Relaxed structures from a DFT study of these cases:
- solid In(C17H32N3)(Me)2 (C17H32N3 has SMILES CCN(CC)C(=NC1CCCCC1)[N-]C1CCCCC1); molecular crystal, 2 formula units per primitive cell, hypothetical packing copied from the Al analogue
- gaseous In(C17H32N3)(Me)2 (C17H32N3 has SMILES CCN(CC)C(=NC1CCCCC1)[N-]C1CCCCC1); 2 formula units per primitive cell, hypothetical packing copied from the Al analogue

They can include metastable forms, forms that only their symmetry keeps from distorting, and reference structures, such as a clean host or a free molecule. Many lattices were held, and may come from another functional.

The crystal (InC19H38N3), relaxed in rev-vdW-DF2 with the lattice free:
{"group": "C2/c", "cell": {"a": 17.511, "b": 10.482, "c": 12.252, "beta": 109.18}, "sites": [["C", "4e", 0, 0.0745, 0.75], ["C", "8f", 0.005, 0.2771, 0.8551], ["C", "8f", 0.065, 0.3706, 0.6625], ["C", "8f", 0.087, 0.2641, 0.1793], ["C", "8f", 0.1229, 0.0396, 0.9195], ["C", "8f", 0.147, 0.0555, 0.5201], ["C", "8f", 0.1852, 0.0397, 0.8556], ["C", "8f", 0.2061, 0.4601, 0.4669], ["C", "8f", 0.2284, 0.4397, 0.063], ["C", "8f", 0.234, 0.0362, 0.6003], ["H", "8f", 0.0036, 0.206, 0.9204], ["H", "8f", 0.0582, 0.3372, 0.1145], ["H", "8f", 0.0608, 0.415, 0.5791], ["H", "8f", 0.0633, 0.3286, 0.8895], ["H", "8f", 0.0643, 0.4481, 0.7229], ["H", "8f", 0.1035, 0.0485, 0.5679], ["H", "8f", 0.1114, 0.1885, 0.138], ["H", "8f", 0.1231, 0.1362, 0.9568], ["H", "8f", 0.1238, 0.3213, 0.6956], ["H", "8f", 0.1369, 0.3088, 0.2479], ["H", "8f", 0.141, 0.1532, 0.4831], ["H", "8f", 0.1436, 0.4748, 0.408], ["H", "8f", 0.1681, 0.1132, 0.7872], ["H", "8f", 0.1815, 0.0534, 0.3114], ["H", "8f", 0.1857, 0.4421, 0.1121], ["H", "8f", 0.2075, 0.3642, 0.5057], ["H", "8f", 0.2228, 0.3434, 0.0238], ["H", "8f", 0.2392, 0.0571, 0.1447], ["H", "8f", 0.2492, 0.1094, 0.6688], ["In", "4e", 0, 0.1795, 0.25], ["N", "4e", 0, 0.2066, 0.75], ["N", "8f", 0.0427, 0.0045, 0.842]]}

A free molecule (19 C, 38 H, 1 In and 3 N atoms), relaxed in rev-vdW-DF2:
61
pbc="F F F"
H -2.911 -1.401 -1.825
H -2.924 -0.737 -3.482
H -3.7 0.161 -2.163
H -1.579 3.263 -0.793
H -3.225 3.288 -0.105
H -2.95 2.597 -1.716
H -0.678 -0.42 -2.478
H -1.451 1.147 -2.786
H -1.9 1.49 0.974
H -3.246 0.801 0.046
H 3.831 3.834 -3.273
H 4.307 2.966 -1.803
H -1.629 -4.077 3.365
H -3.392 -4.016 3.529
H 1.435 3.722 -2.6
H 2.388 4.473 -1.309
H 4.232 1.389 -3.727
H 2.561 1.855 -4.077
H -3.584 -2.83 1.346
H -2.693 -4.346 1.131
H -2.272 -2.202 4.87
H -3.337 -1.533 3.625
H 2.471 2.296 -0.07
H 0.788 2.765 -0.374
H 2.592 -0.298 -2.809
H 3.544 0.454 -1.516
H -0.516 -3.107 1.21
H -1.551 -2.448 -0.072
H -1.168 -0.293 3.64
H -0.275 -1.81 3.423
H 0.729 1.276 -2.367
H -2.291 -0.628 1.456
H 2.12 -3.526 1.78
H 3.476 -3.132 0.692
H 1.824 -3.314 0.027
H 3.991 0.992 1.784
H 3.373 0.292 3.303
H 2.427 1.551 2.452
N -1.289 0.535 -0.752
N 1.064 0.066 -0.654
N -0.197 -0.425 1.159
C -2.839 -0.475 -2.417
C -2.52 2.698 -0.709
C -1.506 0.232 -2.164
C -2.282 1.339 -0.046
C 3.498 3.069 -2.552
C -2.524 -3.474 3.12
C 2.218 3.522 -1.843
C 3.293 1.725 -3.257
C -2.638 -3.348 1.598
C -2.397 -2.096 3.78
C 1.722 2.449 -0.87
C 2.776 0.657 -2.288
C -1.458 -2.558 1.023
C -1.23 -1.298 3.19
C 1.493 1.105 -1.582
C -1.345 -1.166 1.669
C 2.409 -2.956 0.885
C 3.081 0.679 2.317
C -0.157 0.065 -0.092
In 2.015 -0.836 1.175
